Relaxed structures: Fm-3m RbI(110) on Pm-3m K3AuO(110)

1 cell of RbI(110) on 1 of K3AuO(110), with [1-10] along [001]; the film is strained by +0.2% and +0.2% in the plane and −0.1% along its normal. The learned potential PET-MAD placed the film on the substrate, for up to three pairs of terminations. DFT then relaxed up to 6 Å on each side of the interface, with the rest of the substrate held and the rest of the film rigid, and the same atoms of each slab alone.

The interface (6 Au, 7 I, 18 K, 6 O and 7 Rb atoms), relaxed in r2SCAN+rVV10:
44
Lattice="5.1855 0 0 0 7.3334 0 0 0 51.84" pbc="T T F"
K 2.588 2.063 6.604
O 2.59 0.08 7.997
K 0.002 6.961 7.968
Au 5.181 3.418 8.242
K 2.59 5.343 9.658
K 2.592 1.646 10.047
Au 0 0 11.673
K 0 3.667 11.673
O 2.593 3.667 11.673
K 2.593 1.833 13.507
K 2.593 5.5 13.507
K 0 0 15.34
O 2.593 0 15.34
Au 0 3.667 15.34
K 2.593 1.833 17.174
K 2.593 5.5 17.174
Au 0 0 19.007
K 0 3.667 19.007
O 2.593 3.667 19.007
K 2.593 1.833 20.84
K 2.593 5.5 20.84
Au 5.181 3.613 22.62
K 5.185 0.045 22.66
O 2.592 7.328 22.686
K 2.583 5.273 24.266
K 2.598 1.597 24.757
K 0 3.466 26.323
O 2.593 3.69 26.258
Au 0.004 7.184 26.266
K 2.598 5.547 27.796
Rb 0.011 1.218 29.56
I 0.006 4.834 29.97
I 2.603 1.067 32.207
Rb 2.6 4.731 32.415
Rb 0.008 1.048 34.902
I 0.008 4.715 34.902
I 2.601 1.048 37.485
Rb 2.601 4.715 37.485
Rb 0.008 1.048 40.069
I 0.008 4.715 40.069
I 2.6 1.052 42.698
Rb 2.604 4.718 42.688
Rb 0.01 1.048 45.131
I 0.009 4.719 45.206

The strained slab of Fm-3m RbI(110) alone (7 I and 7 Rb atoms), relaxed in r2SCAN+rVV10:
14
Lattice="5.1855 0 0 0 7.3334 0 0 0 28.8" pbc="T T F"
I 0.007 4.713 6.678
Rb 0.011 1.036 6.762
I 2.597 1.052 9.206
Rb 2.605 4.713 9.188
Rb 0.009 1.041 11.818
I 0.009 4.708 11.818
I 2.602 1.041 14.401
Rb 2.602 4.708 14.401
Rb 0.009 1.041 16.985
I 0.009 4.708 16.985
I 2.6 1.045 19.613
Rb 2.604 4.712 19.604
Rb 0.01 1.041 22.047
I 0.01 4.712 22.122
